Relaxed surfaces of SrCu2O4 (I41/a)

Miller indices refer to the conventional cell with roughly a = 6.0 Å, c = 9.7 Å. A slab's termination, or an adsorbate's site, needn't be the most stable one. Unless it was free, the lattice is the bulk crystal's, which may come from another functional.

A (001) slab with O added as an adsorbate (Cu8O17Sr4), relaxed in r2SCAN with the first 18 atoms held:
29
Lattice="5.9532 0 0 0 5.9532 0 0 0 24.8635" pbc="T T F"
Cu 0.104 1.489 7.156
O 1.023 3.022 7.233
O 5.138 5.909 7.234
Sr 3.081 4.466 7.546
O 1.507 0.441 7.861
O 4.654 2.537 7.862
Cu 0.136 3.164 8.84
Cu 0.072 5.767 8.84
O 1.741 3.658 9.555
O 4.421 5.274 9.556
Sr 3.081 1.489 9.891
O 0.941 0.056 10.441
O 5.221 2.924 10.441
Cu 1.593 4.466 11.181
Cu 4.569 4.466 11.182
O 3.918 0.056 11.923
O 2.245 2.924 11.922
Sr 0.104 1.489 12.473
O 4.696 3.653 12.832
O 1.411 5.269 12.816
Cu 3.078 3.164 13.531
Cu 3.003 5.803 13.516
O 4.62 0.403 14.307
O 1.621 2.496 14.453
Sr 0.105 4.417 14.92
O 2.117 5.942 15.125
O 3.839 3.155 15.196
Cu 2.92 1.601 15.39
O 4.482 0.647 15.703

A (001) slab with O added as an adsorbate (Cu8O17Sr4), relaxed in r2SCAN with the first 18 atoms held:
29
Lattice="5.9532 0 0 0 5.9532 0 0 0 24.8635" pbc="T T F"
Cu 0.104 1.489 7.156
O 1.023 3.022 7.233
O 5.138 5.909 7.234
Sr 3.081 4.466 7.546
O 1.507 0.441 7.861
O 4.654 2.537 7.862
Cu 0.136 3.164 8.84
Cu 0.072 5.767 8.84
O 1.741 3.658 9.555
O 4.421 5.274 9.556
Sr 3.081 1.489 9.891
O 0.941 0.056 10.441
O 5.221 2.924 10.441
Cu 1.593 4.466 11.181
Cu 4.569 4.466 11.182
O 3.918 0.056 11.923
O 2.245 2.924 11.922
Sr 0.104 1.489 12.473
O 1.487 5.297 12.824
O 4.665 3.658 12.89
Cu 3.015 3.109 13.536
Cu 3.103 5.776 13.528
O 1.53 2.51 14.272
O 4.596 0.475 14.384
Sr 0.28 4.485 14.836
O 2.414 5.732 15.251
Cu 3.394 1.291 15.469
O 3.869 3.047 15.489
O 2.931 2.836 16.472

A (001) slab with O added as an adsorbate (Cu8O17Sr4), relaxed in HSE06+D4 with the first 18 atoms held:
29
Lattice="5.9532 0 0 0 5.9532 0 0 0 24.8635" pbc="T T F"
Cu 0.104 1.489 7.156
O 1.023 3.022 7.233
O 5.138 5.909 7.234
Sr 3.081 4.466 7.546
O 1.507 0.441 7.861
O 4.654 2.537 7.862
Cu 0.136 3.164 8.84
Cu 0.072 5.767 8.84
O 1.741 3.658 9.555
O 4.421 5.274 9.556
Sr 3.081 1.489 9.891
O 0.941 0.056 10.441
O 5.221 2.924 10.441
Cu 1.593 4.466 11.181
Cu 4.569 4.466 11.182
O 3.918 0.056 11.923
O 2.245 2.924 11.922
Sr 0.104 1.489 12.473
O 4.693 3.654 12.816
O 1.428 5.274 12.802
Cu 3.085 3.156 13.514
Cu 3.005 5.817 13.5
O 4.608 0.394 14.287
O 1.645 2.497 14.433
Sr 0.108 4.421 14.884
O 2.126 5.946 15.092
O 3.842 3.146 15.161
Cu 2.926 1.601 15.372
O 4.48 0.655 15.671
